Relaxed structures from a DFT study of interstitial F at the Σ3 (111)[1-10] symmetric tilt grain boundary in CsCl-type RhAl

They can include metastable forms and reference structures, such as a clean host or a free molecule. Learned potentials proposed many of the starting structures, and made any amorphous part.

A periodic cell (Al64FRh64), relaxed in r2SCAN:
129
Lattice="11.9142 0 0 0 11.9142 0 0 0 11.9142" pbc="T T T"
F 0.003 1.472 1.48
Al 1.774 1.472 1.478
Al 4.51 1.472 1.478
Al 7.41 1.472 1.478
Al 10.146 1.472 1.478
Al 1.467 4.456 1.478
Al 4.471 4.454 1.478
Al 7.45 4.454 1.478
Al 10.454 4.457 1.478
Al 1.492 7.429 1.478
Al 4.47 7.429 1.478
Al 7.451 7.429 1.478
Al 10.429 7.429 1.478
Al 1.467 10.402 1.479
Al 4.471 10.404 1.478
Al 7.45 10.404 1.479
Al 10.453 10.402 1.479
Rh 2.992 2.975 2.981
Rh 5.96 2.968 2.974
Rh 8.929 2.976 2.981
Rh 2.985 5.941 2.968
Rh 5.96 5.942 2.967
Rh 8.935 5.941 2.968
Rh 0.003 5.981 2.972
Rh 0.003 8.876 2.972
Rh 2.985 8.917 2.968
Rh 5.96 8.916 2.967
Rh 8.935 8.917 2.968
Rh 2.992 11.883 2.981
Rh 5.96 11.89 2.974
Rh 8.927 11.883 2.981
Rh 0.004 3.136 3.143
Rh 0.003 11.722 3.143
Al 1.467 1.472 4.462
Al 4.471 1.472 4.46
Al 7.45 1.472 4.46
Al 10.453 1.472 4.462
Al 1.505 4.486 4.493
Al 4.477 4.459 4.465
Al 7.443 4.459 4.465
Al 10.416 4.486 4.493
Al 1.495 7.429 4.459
Al 4.472 7.429 4.453
Al 7.449 7.429 4.453
Al 10.425 7.429 4.459
Al 1.504 10.372 4.493
Al 4.477 10.4 4.465
Al 7.443 10.4 4.465
Al 10.416 10.372 4.492
Rh 2.986 2.962 5.947
Rh 5.96 2.96 5.949
Rh 8.935 2.962 5.947
Rh 5.96 5.941 5.948
Rh 5.96 8.917 5.948
Rh 2.985 11.897 5.947
Rh 5.96 11.898 5.949
Rh 8.935 11.897 5.947
Rh 0.003 2.966 5.988
Rh 2.989 5.945 5.952
Rh 8.931 5.945 5.952
Rh 0.003 5.952 5.958
Rh 0.003 8.907 5.958
Rh 2.989 8.913 5.951
Rh 8.931 8.913 5.952
Rh 0.003 11.892 5.989
Al 1.492 1.472 7.435
Al 4.469 1.472 7.435
Al 7.451 1.472 7.435
Al 10.428 1.472 7.435
Al 4.472 4.446 7.435
Al 7.449 4.446 7.436
Al 1.495 4.452 7.435
Al 10.425 4.452 7.435
Al 1.498 7.429 7.436
Al 4.479 7.429 7.436
Al 7.442 7.429 7.435
Al 10.422 7.429 7.435
Al 1.495 10.406 7.435
Al 4.472 10.412 7.435
Al 7.449 10.412 7.436
Al 10.425 10.406 7.436
Rh 0.003 2.966 8.882
Rh 2.985 2.962 8.923
Rh 5.96 2.961 8.922
Rh 8.935 2.962 8.923
Rh 2.989 5.945 8.919
Rh 5.96 5.941 8.923
Rh 8.931 5.945 8.919
Rh 0.003 5.952 8.913
Rh 0.003 8.907 8.913
Rh 2.989 8.914 8.919
Rh 5.96 8.917 8.923
Rh 8.931 8.913 8.919
Rh 0.003 11.892 8.882
Rh 2.985 11.897 8.924
Rh 5.96 11.898 8.922
Rh 8.935 11.897 8.924
Al 1.467 1.472 10.409
Al 4.471 1.472 10.411
Al 7.449 1.472 10.411
Al 10.453 1.473 10.409
Al 1.504 4.486 10.379
Al 4.477 4.459 10.406
Al 7.443 4.459 10.406
Al 10.416 4.486 10.378
Al 1.495 7.429 10.412
Al 4.472 7.429 10.418
Al 7.449 7.429 10.418
Al 10.425 7.429 10.412
Al 1.504 10.373 10.378
Al 4.477 10.4 10.406
Al 7.443 10.4 10.406
Al 10.416 10.373 10.378
Rh 0.003 3.135 11.728
Rh 0.002 11.724 11.728
Rh 2.993 2.975 11.889
Rh 5.96 2.968 11.897
Rh 8.928 2.975 11.89
Rh 2.985 5.942 11.903
Rh 5.96 5.943 11.904
Rh 8.935 5.942 11.903
Rh 0.003 5.982 11.899
Rh 0.003 8.877 11.899
Rh 2.985 8.917 11.903
Rh 5.96 8.916 11.904
Rh 8.935 8.917 11.903
Rh 2.992 11.883 11.889
Rh 5.96 11.891 11.897
Rh 8.928 11.883 11.889

A periodic cell (Al56FRh56), relaxed in r2SCAN with the first 20 atoms held:
113
Lattice="8.4246 0 0 4.2123 7.2959 0 0 0 24.8671" pbc="T T T"
Rh 2.106 1.216 0
Rh 6.318 1.216 0
Rh 4.212 4.864 0
Rh 8.425 4.864 0
Al 0 0 1.223
Al 4.212 0 1.223
Al 2.106 3.648 1.223
Al 6.318 3.648 1.223
Rh 4.212 2.432 1.934
Rh 8.425 2.432 1.934
Rh 6.318 6.08 1.934
Rh 10.531 6.08 1.934
Rh 4.212 2.432 22.933
Rh 8.425 2.432 22.933
Rh 6.318 6.08 22.933
Rh 10.531 6.08 22.933
Al 0 0 23.644
Al 4.212 0 23.644
Al 2.106 3.648 23.644
Al 6.318 3.648 23.644
Al 2.106 1.216 2.698
Al 6.318 1.216 2.701
Al 4.212 4.863 2.7
Al 8.424 4.864 2.701
Rh 4.212 0 3.664
Rh 2.107 3.647 3.665
Rh 6.318 3.648 3.666
Rh 4.213 7.295 3.665
Al 4.213 2.431 4.467
Al 8.424 2.431 4.463
Al 6.319 6.078 4.467
Al 10.529 6.079 4.462
Rh 2.107 1.214 5.331
Rh 6.318 1.216 5.334
Rh 4.213 4.862 5.336
Rh 8.423 4.862 5.334
Al 2.106 3.648 6.193
Al 6.318 3.646 6.198
Al 4.21 7.293 6.193
Al 8.425 7.293 6.191
Rh 4.216 2.427 7.047
Rh 8.422 2.43 7.037
Rh 6.321 6.074 7.047
Rh 10.522 6.081 7.029
Al 2.097 1.216 7.886
Al 6.319 1.212 7.925
Al 4.215 4.858 7.916
Al 8.425 4.859 7.925
Rh 6.323 3.641 8.727
Rh 10.533 3.663 8.704
Rh 8.427 7.291 8.721
Rh 12.621 7.279 8.705
Al 4.213 2.433 9.719
Al 8.43 2.423 9.671
Al 6.314 6.072 9.719
Al 10.565 6.056 9.659
Rh 2.059 1.237 10.322
Rh 4.193 4.871 10.432
Rh 6.333 1.215 10.464
Rh 8.43 4.844 10.463
Al 8.603 7.187 11.124
Al 2.113 3.628 11.198
Al 6.353 3.625 11.194
Al 4.228 7.292 11.199
F 3.345 0.503 12.435
Rh 8.472 2.404 12.433
Rh 4.343 2.798 12.432
Rh 6.064 5.782 12.434
Rh 10.546 6.071 12.434
Al 2.113 3.627 13.668
Al 6.352 3.624 13.672
Al 8.603 7.184 13.743
Al 4.227 7.292 13.668
Rh 6.332 1.215 14.403
Rh 8.429 4.842 14.404
Rh 4.191 4.87 14.435
Rh 2.057 1.237 14.546
Al 4.212 2.432 15.149
Al 6.313 6.071 15.147
Al 8.429 2.423 15.196
Al 10.563 6.055 15.208
Rh 6.323 3.64 16.14
Rh 8.425 7.29 16.146
Rh 10.533 3.663 16.162
Rh 12.62 7.278 16.163
Al 6.318 1.212 16.942
Al 8.424 4.859 16.942
Al 2.096 1.216 16.981
Al 4.214 4.857 16.951
Rh 4.215 2.426 17.82
Rh 8.421 2.43 17.831
Rh 6.32 6.074 17.82
Rh 10.521 6.081 17.838
Al 2.105 3.647 18.674
Al 6.317 3.645 18.669
Al 4.209 7.292 18.674
Al 8.424 7.293 18.676
Rh 2.107 1.213 19.536
Rh 6.317 1.216 19.533
Rh 4.212 4.862 19.531
Rh 8.422 4.862 19.533
Al 4.213 2.431 20.4
Al 8.423 2.431 20.404
Al 6.318 6.077 20.4
Al 10.529 6.079 20.405
Rh 4.211 -0.001 21.203
Rh 2.106 3.647 21.202
Rh 6.317 3.648 21.201
Rh 4.213 7.295 21.202
Al 2.106 1.216 22.169
Al 6.318 1.216 22.166
Al 4.212 4.863 22.166
Al 8.424 4.864 22.166

A periodic cell (Al56FRh56), relaxed in r2SCAN with the first 20 atoms held:
113
Lattice="8.4246 0 0 4.2123 7.2959 0 0 0 24.8671" pbc="T T T"
Rh 2.106 1.216 0
Rh 6.318 1.216 0
Rh 4.212 4.864 0
Rh 8.425 4.864 0
Al 0 0 1.223
Al 4.212 0 1.223
Al 2.106 3.648 1.223
Al 6.318 3.648 1.223
Rh 4.212 2.432 1.934
Rh 8.425 2.432 1.934
Rh 6.318 6.08 1.934
Rh 10.531 6.08 1.934
Rh 4.212 2.432 22.933
Rh 8.425 2.432 22.933
Rh 6.318 6.08 22.933
Rh 10.531 6.08 22.933
Al 0 0 23.644
Al 4.212 0 23.644
Al 2.106 3.648 23.644
Al 6.318 3.648 23.644
Al 2.096 1.225 2.699
Al 6.307 1.225 2.699
Al 4.202 4.873 2.697
Al 8.414 4.872 2.698
Rh 4.187 0.018 3.664
Rh 8.401 0.02 3.663
Rh 6.294 3.669 3.664
Rh 10.508 3.667 3.664
Al 4.181 2.458 4.455
Al 8.392 2.458 4.46
Al 6.287 6.106 4.46
Al 10.498 6.107 4.462
Rh 2.066 1.251 5.333
Rh 6.273 1.252 5.328
Rh 4.171 4.899 5.331
Rh 8.382 4.897 5.326
Al 4.164 0.039 6.195
Al 8.371 0.043 6.185
Al 6.27 3.69 6.197
Al 10.477 3.691 6.192
Rh 4.156 2.479 7.027
Rh 8.361 2.484 7.027
Rh 6.264 6.129 7.036
Rh 10.462 6.128 7.031
Al 2.034 1.273 7.913
Al 6.257 1.27 7.918
Al 4.146 4.923 7.895
Al 8.358 4.916 7.899
Rh 4.152 0.063 8.731
Rh 8.327 0.082 8.68
Rh 6.246 3.697 8.735
Rh 10.452 3.713 8.721
Al 4.141 2.477 9.591
Al 8.346 2.476 9.67
Al 6.248 6.165 9.65
Al 10.46 6.158 9.692
Rh 1.999 1.197 10.408
Rh 8.309 4.963 10.414
Rh 4.209 5.088 10.357
Rh 6.241 1.29 10.481
Al 4.139 0.058 11.239
Al 8.346 0.09 11.205
Al 6.303 3.714 11.227
Al 10.195 3.797 11.203
F 3.472 3.194 11.373
Rh 8.473 2.406 12.47
Rh 6.346 6.04 12.464
Rh 10.542 6.049 12.451
Rh 4.585 2.13 12.858
Al 2.187 3.562 13.703
Al 6.441 3.575 13.699
Al 8.519 7.142 13.705
Al 4.309 7.191 13.674
Rh 2.195 1.142 14.406
Rh 4.29 4.765 14.413
Rh 8.499 4.782 14.426
Rh 6.462 1.097 14.481
Al 8.514 2.338 15.188
Al 6.386 6.007 15.178
Al 10.628 5.996 15.184
Al 4.298 2.344 15.28
Rh 2.171 3.582 16.157
Rh 6.396 3.585 16.162
Rh 4.301 7.218 16.158
Rh 8.495 7.214 16.163
Al 2.172 1.148 16.945
Al 4.281 4.803 16.948
Al 6.395 1.146 16.967
Al 8.487 4.801 16.959
Rh 4.27 2.375 17.839
Rh 8.486 2.378 17.831
Rh 6.374 6.025 17.833
Rh 10.59 6.021 17.83
Al 2.155 3.602 18.681
Al 6.37 3.603 18.68
Al 4.264 7.248 18.676
Al 8.473 7.246 18.681
Rh 2.147 1.181 19.535
Rh 6.36 1.178 19.537
Rh 4.251 4.825 19.535
Rh 8.464 4.827 19.536
Al 4.242 2.404 20.412
Al 8.456 2.403 20.406
Al 6.348 6.052 20.404
Al 10.562 6.052 20.405
Rh 2.127 3.628 21.204
Rh 6.341 3.627 21.204
Rh 4.236 7.275 21.203
Rh 8.448 7.275 21.204
Al 2.116 1.207 22.168
Al 6.329 1.207 22.17
Al 4.222 4.855 22.168
Al 8.435 4.855 22.17

A periodic cell (Al56FRh56), relaxed in r2SCAN with the first 20 atoms held:
113
Lattice="8.4246 0 0 4.2123 7.2959 0 0 0 24.8671" pbc="T T T"
Rh 2.106 1.216 0
Rh 6.318 1.216 0
Rh 4.212 4.864 0
Rh 8.425 4.864 0
Al 0 0 1.223
Al 4.212 0 1.223
Al 2.106 3.648 1.223
Al 6.318 3.648 1.223
Rh 4.212 2.432 1.934
Rh 8.425 2.432 1.934
Rh 6.318 6.08 1.934
Rh 10.531 6.08 1.934
Rh 4.212 2.432 22.933
Rh 8.425 2.432 22.933
Rh 6.318 6.08 22.933
Rh 10.531 6.08 22.933
Al 0 0 23.644
Al 4.212 0 23.644
Al 2.106 3.648 23.644
Al 6.318 3.648 23.644
Al 2.104 1.217 2.693
Al 6.315 1.218 2.707
Al 4.212 4.863 2.707
Al 8.421 4.865 2.707
Rh 4.205 0.004 3.664
Rh 8.422 0 3.669
Rh 6.315 3.649 3.664
Rh 10.529 3.65 3.669
Al 4.212 2.436 4.479
Al 8.415 2.437 4.469
Al 6.314 6.077 4.479
Al 10.524 6.082 4.46
Rh 2.103 1.218 5.319
Rh 6.307 1.233 5.333
Rh 4.223 4.857 5.344
Rh 8.403 4.865 5.333
Al 8.413 0.004 6.202
Al 6.315 3.648 6.218
Al 10.52 3.654 6.202
Al 8.43 7.292 6.198
Rh 8.413 2.437 7.046
Rh 10.504 6.094 6.971
Rh 4.206 2.43 7.087
Rh 6.317 6.083 7.084
Al 2.144 1.19 7.805
Al 6.316 1.217 7.942
Al 4.228 4.854 7.929
Al 8.421 4.862 7.941
Rh 10.586 3.8 8.706
Rh 12.534 7.171 8.707
Rh 8.432 7.289 8.742
Rh 6.307 3.652 8.776
F 1.493 1.575 9.491
Al 8.327 2.484 9.744
Al 10.532 6.077 9.705
Al 4.181 2.39 9.816
Al 6.336 6.126 9.816
Rh 6.342 1.208 10.508
Rh 8.441 4.843 10.507
Rh 4.233 4.85 10.511
Al 2.14 3.68 11.214
Al 4.2 7.247 11.212
Al 8.507 7.245 11.183
Al 6.312 3.649 11.267
Rh 2.238 1.134 11.598
Rh 8.338 2.484 12.503
Rh 10.543 6.072 12.46
Rh 4.386 2.542 12.583
Rh 6.31 5.87 12.585
Al 4.18 0.011 13.638
Al 2.123 3.617 13.667
Al 6.36 3.619 13.719
Al 4.242 7.285 13.667
Rh 2.11 1.207 14.392
Rh 6.332 1.186 14.408
Rh 4.217 4.855 14.424
Rh 8.453 4.858 14.409
Al 4.229 2.421 15.194
Al 8.435 2.42 15.185
Al 6.331 6.061 15.194
Al 10.544 6.066 15.163
Rh 2.116 3.632 16.139
Rh 4.226 7.287 16.139
Rh 8.434 7.285 16.128
Rh 6.333 3.634 16.16
Al 2.117 1.205 16.946
Al 6.329 1.201 16.937
Al 4.22 4.854 16.941
Al 8.439 4.854 16.938
Rh 4.222 2.422 17.819
Rh 8.434 2.422 17.82
Rh 6.328 6.07 17.819
Rh 10.539 6.071 17.814
Al 2.114 3.64 18.667
Al 6.327 3.639 18.677
Al 4.22 7.288 18.667
Al 8.433 7.288 18.663
Rh 2.113 1.209 19.525
Rh 6.324 1.208 19.523
Rh 4.218 4.859 19.524
Rh 8.432 4.859 19.524
Al 4.217 2.427 20.4
Al 8.43 2.427 20.4
Al 6.324 6.076 20.401
Al 10.535 6.075 20.399
Rh 2.11 3.645 21.198
Rh 6.322 3.645 21.199
Rh 4.216 7.293 21.198
Rh 8.428 7.292 21.198
Al 2.108 1.215 22.164
Al 6.32 1.214 22.164
Al 4.213 4.863 22.165
Al 8.427 4.863 22.165

A slab (Al56FRh56), relaxed in r2SCAN with the first 20 atoms held:
113
Lattice="8.4246 0 0 4.2123 7.2959 0 0 0 36.31" pbc="T T F"
Rh 4.208 2.438 16.63
Rh 8.42 2.438 16.63
Rh 6.314 6.086 16.63
Rh 10.526 6.086 16.63
Al 4.208 0.006 17.323
Al 8.421 0.006 17.323
Al 6.314 3.654 17.323
Al 10.527 3.654 17.323
Rh 2.102 1.222 18.542
Rh 6.314 1.222 18.542
Rh 4.208 4.87 18.542
Rh 8.42 4.87 18.542
Al 4.208 0.006 19.759
Al 8.421 0.006 19.759
Al 6.314 3.654 19.759
Al 10.527 3.654 19.759
Rh 4.208 2.438 20.448
Rh 8.42 2.438 20.448
Rh 6.314 6.086 20.448
Rh 10.526 6.086 20.448
Rh 4.208 2.437 6.503
Rh 8.42 2.437 6.503
Rh 6.314 6.085 6.503
Rh 10.526 6.085 6.503
Al 4.208 0.006 7.136
Al 8.42 0.006 7.136
Al 6.314 3.654 7.136
Al 10.526 3.654 7.136
Rh 2.102 1.222 8.093
Rh 6.314 1.222 8.093
Rh 4.208 4.87 8.093
Rh 8.42 4.87 8.093
Al 4.208 2.438 8.889
Al 8.42 2.438 8.889
Al 6.314 6.086 8.889
Al 10.526 6.086 8.889
Rh 4.208 0.006 9.8
Rh 8.42 0.006 9.8
Rh 6.314 3.654 9.8
Rh 10.526 3.654 9.8
Al 2.102 1.221 10.592
Al 6.314 1.221 10.592
Al 4.208 4.869 10.592
Al 8.42 4.869 10.592
Rh 4.208 2.438 11.501
Rh 8.42 2.438 11.501
Rh 6.314 6.086 11.501
Rh 10.526 6.086 11.501
Al 4.208 0.005 12.32
Al 8.42 0.005 12.32
Al 6.314 3.653 12.32
Al 10.526 3.653 12.32
Rh 2.102 1.222 13.199
Rh 6.314 1.222 13.199
Rh 4.208 4.87 13.199
Rh 8.42 4.87 13.199
Al 4.208 2.437 14.074
Al 8.42 2.437 14.074
Al 6.314 6.085 14.074
Al 10.526 6.085 14.074
Rh 4.208 0.005 14.877
Rh 8.42 0.005 14.877
Rh 6.314 3.653 14.877
Rh 10.526 3.653 14.877
Al 2.102 1.222 15.834
Al 6.314 1.222 15.834
Al 4.208 4.87 15.834
Al 8.42 4.869 15.834
Al 2.103 1.221 21.245
Al 6.313 1.221 21.245
Al 4.208 4.87 21.247
Al 8.42 4.871 21.245
Rh 4.208 0.005 22.204
Rh 8.42 0.005 22.2
Rh 6.313 3.654 22.2
Rh 10.527 3.654 22.2
Al 4.208 2.436 23.013
Al 8.42 2.437 23.012
Al 6.315 6.086 23.013
Al 10.525 6.086 23.013
Rh 2.103 1.22 23.874
Rh 6.312 1.22 23.874
Rh 4.208 4.869 23.881
Rh 8.42 4.871 23.874
Al 8.42 0.005 24.748
Al 6.314 3.653 24.748
Al 10.526 3.653 24.748
Al 4.208 0.005 24.778
Rh 4.208 2.433 25.593
Rh 8.42 2.438 25.587
Rh 6.318 6.088 25.593
Rh 10.522 6.088 25.592
Al 2.103 1.221 26.462
Al 6.313 1.221 26.462
Al 4.208 4.87 26.478
Al 8.42 4.871 26.462
Rh 6.305 3.66 27.249
Rh 10.536 3.66 27.249
Rh 12.632 7.292 27.249
Rh 4.208 0.007 27.314
Al 4.208 2.434 28.316
Al 8.42 2.439 28.289
Al 6.318 6.089 28.315
Al 10.523 6.089 28.314
Rh 2.088 1.231 28.921
Rh 6.327 1.23 28.921
Rh 8.42 4.857 28.922
Rh 4.208 4.871 28.971
Al 8.418 0.012 29.794
Al 6.319 3.651 29.795
Al 10.521 3.653 29.795
Al 4.212 0.003 29.972
F 4.199 0.012 31.631

A slab (Al56FRh56), relaxed in r2SCAN with the first 20 atoms held:
113
Lattice="8.4246 0 0 4.2123 7.2959 0 0 0 36.31" pbc="T T F"
Rh 4.208 2.438 16.63
Rh 8.42 2.438 16.63
Rh 6.314 6.086 16.63
Rh 10.526 6.086 16.63
Al 4.208 0.006 17.323
Al 8.421 0.006 17.323
Al 6.314 3.654 17.323
Al 10.527 3.654 17.323
Rh 2.102 1.222 18.542
Rh 6.314 1.222 18.542
Rh 4.208 4.87 18.542
Rh 8.42 4.87 18.542
Al 4.208 0.006 19.759
Al 8.421 0.006 19.759
Al 6.314 3.654 19.759
Al 10.527 3.654 19.759
Rh 4.208 2.438 20.448
Rh 8.42 2.438 20.448
Rh 6.314 6.086 20.448
Rh 10.526 6.086 20.448
F 7.952 7.033 5.368
Rh 8.413 2.432 6.504
Rh 4.206 2.552 6.494
Rh 6.225 6.034 6.497
Rh 10.626 6.026 6.494
Al 4.241 0.024 7.035
Al 8.419 0.019 7.156
Al 6.325 3.645 7.157
Al 10.504 3.641 7.156
Rh 2.116 1.209 8.094
Rh 6.294 1.209 8.075
Rh 4.223 4.877 8.116
Rh 8.416 4.888 8.094
Al 4.208 2.436 8.884
Al 8.417 2.435 8.886
Al 6.317 6.087 8.89
Al 10.525 6.086 8.884
Rh 4.207 0.005 9.784
Rh 8.42 0.008 9.806
Rh 6.316 3.651 9.806
Rh 10.527 3.653 9.799
Al 2.105 1.22 10.593
Al 6.311 1.218 10.586
Al 4.207 4.868 10.601
Al 8.421 4.872 10.593
Rh 4.208 2.436 11.498
Rh 8.422 2.438 11.494
Rh 6.315 6.086 11.5
Rh 10.525 6.086 11.498
Al 4.209 0.005 12.31
Al 8.42 0.006 12.323
Al 6.316 3.652 12.323
Al 10.526 3.652 12.321
Rh 2.102 1.222 13.199
Rh 6.314 1.222 13.198
Rh 4.208 4.869 13.199
Rh 8.421 4.869 13.199
Al 4.208 2.436 14.073
Al 8.421 2.437 14.072
Al 6.315 6.085 14.074
Al 10.526 6.085 14.073
Rh 4.208 0.005 14.875
Rh 8.42 0.005 14.878
Rh 6.314 3.653 14.878
Rh 10.527 3.654 14.877
Al 2.102 1.222 15.834
Al 6.314 1.222 15.834
Al 4.208 4.869 15.835
Al 8.42 4.869 15.834
Al 2.102 1.222 21.247
Al 6.314 1.222 21.247
Al 4.208 4.87 21.247
Al 8.42 4.87 21.247
Rh 4.208 0.005 22.202
Rh 8.42 0.005 22.202
Rh 6.314 3.653 22.202
Rh 10.526 3.653 22.202
Al 4.208 2.438 23.013
Al 8.42 2.437 23.013
Al 6.314 6.085 23.013
Al 10.526 6.085 23.013
Rh 2.102 1.222 23.878
Rh 6.314 1.222 23.878
Rh 4.208 4.87 23.878
Rh 8.42 4.87 23.878
Al 4.208 0.006 24.754
Al 8.42 0.006 24.754
Al 6.314 3.654 24.754
Al 10.526 3.654 24.754
Rh 4.208 2.438 25.588
Rh 8.42 2.438 25.588
Rh 6.314 6.086 25.588
Rh 10.526 6.086 25.588
Al 2.102 1.222 26.476
Al 6.314 1.222 26.476
Al 4.208 4.87 26.476
Al 8.42 4.87 26.476
Rh 4.208 0.007 27.26
Rh 8.42 0.007 27.26
Rh 6.314 3.655 27.26
Rh 10.526 3.654 27.26
Al 4.208 2.438 28.317
Al 8.42 2.439 28.317
Al 6.314 6.087 28.317
Al 10.526 6.087 28.317
Rh 2.102 1.223 28.961
Rh 6.314 1.223 28.961
Rh 4.208 4.871 28.961
Rh 8.42 4.871 28.961
Al 4.208 0.006 29.819
Al 8.42 0.006 29.819
Al 6.314 3.654 29.819
Al 10.526 3.654 29.819

A slab (Al56FRh56), relaxed in r2SCAN with the first 20 atoms held:
113
Lattice="8.4246 0 0 4.2123 7.2959 0 0 0 36.31" pbc="T T F"
Rh 4.208 2.438 16.63
Rh 8.42 2.438 16.63
Rh 6.314 6.086 16.63
Rh 10.526 6.086 16.63
Al 4.208 0.006 17.323
Al 8.421 0.006 17.323
Al 6.314 3.654 17.323
Al 10.527 3.654 17.323
Rh 2.102 1.222 18.542
Rh 6.314 1.222 18.542
Rh 4.208 4.87 18.542
Rh 8.42 4.87 18.542
Al 4.208 0.006 19.759
Al 8.421 0.006 19.759
Al 6.314 3.654 19.759
Al 10.527 3.654 19.759
Rh 4.208 2.438 20.448
Rh 8.42 2.438 20.448
Rh 6.314 6.086 20.448
Rh 10.526 6.086 20.448
F 4.673 7.037 5.37
Rh 4.216 2.431 6.506
Rh 8.422 2.55 6.495
Rh 6.404 6.034 6.497
Rh 10.428 6.024 6.495
Al 8.388 0.022 7.037
Al 4.211 0.017 7.157
Al 2.124 3.639 7.157
Al 6.304 3.644 7.158
Rh 2.089 1.207 8.096
Rh 6.335 1.208 8.076
Rh 4.212 4.886 8.095
Rh 8.406 4.876 8.116
Al 4.213 2.434 8.888
Al 8.421 2.434 8.885
Al 6.312 6.085 8.891
Al 10.529 6.084 8.885
Rh 4.209 0.006 9.806
Rh 8.422 0.004 9.785
Rh 6.313 3.65 9.806
Rh 10.526 3.652 9.8
Al 2.099 1.218 10.594
Al 6.318 1.217 10.587
Al 4.208 4.871 10.594
Al 8.422 4.867 10.601
Rh 4.207 2.437 11.495
Rh 8.42 2.435 11.499
Rh 6.314 6.085 11.501
Rh 10.528 6.085 11.499
Al 4.208 0.005 12.324
Al 8.42 0.004 12.311
Al 6.313 3.651 12.323
Al 10.528 3.651 12.322
Rh 2.102 1.221 13.2
Rh 6.314 1.221 13.199
Rh 4.208 4.869 13.199
Rh 8.42 4.869 13.2
Al 4.208 2.436 14.072
Al 8.42 2.436 14.073
Al 6.314 6.085 14.074
Al 10.527 6.085 14.073
Rh 4.208 0.004 14.878
Rh 8.42 0.004 14.876
Rh 6.314 3.653 14.878
Rh 10.526 3.653 14.878
Al 2.102 1.222 15.834
Al 6.314 1.221 15.834
Al 4.208 4.869 15.834
Al 8.42 4.869 15.835
Al 2.102 1.222 21.247
Al 6.314 1.222 21.247
Al 4.208 4.87 21.247
Al 8.42 4.87 21.247
Rh 4.208 0.005 22.202
Rh 8.42 0.005 22.202
Rh 6.314 3.653 22.202
Rh 10.526 3.653 22.202
Al 4.208 2.437 23.013
Al 8.42 2.437 23.013
Al 6.314 6.085 23.013
Al 10.526 6.085 23.013
Rh 2.102 1.221 23.878
Rh 6.314 1.221 23.878
Rh 4.208 4.869 23.878
Rh 8.42 4.869 23.878
Al 4.208 0.005 24.754
Al 8.42 0.005 24.754
Al 6.314 3.654 24.754
Al 10.526 3.653 24.754
Rh 4.208 2.438 25.588
Rh 8.42 2.438 25.588
Rh 6.314 6.085 25.588
Rh 10.526 6.085 25.588
Al 2.102 1.222 26.476
Al 6.314 1.222 26.476
Al 4.208 4.87 26.476
Al 8.42 4.87 26.476
Rh 4.208 0.006 27.26
Rh 8.42 0.006 27.26
Rh 6.314 3.654 27.26
Rh 10.526 3.654 27.26
Al 4.208 2.438 28.316
Al 8.42 2.438 28.316
Al 6.314 6.086 28.316
Al 10.526 6.086 28.316
Rh 2.102 1.223 28.96
Rh 6.314 1.223 28.96
Rh 4.208 4.871 28.96
Rh 8.42 4.87 28.96
Al 4.208 0.006 29.819
Al 8.42 0.006 29.819
Al 6.314 3.654 29.819
Al 10.526 3.654 29.819
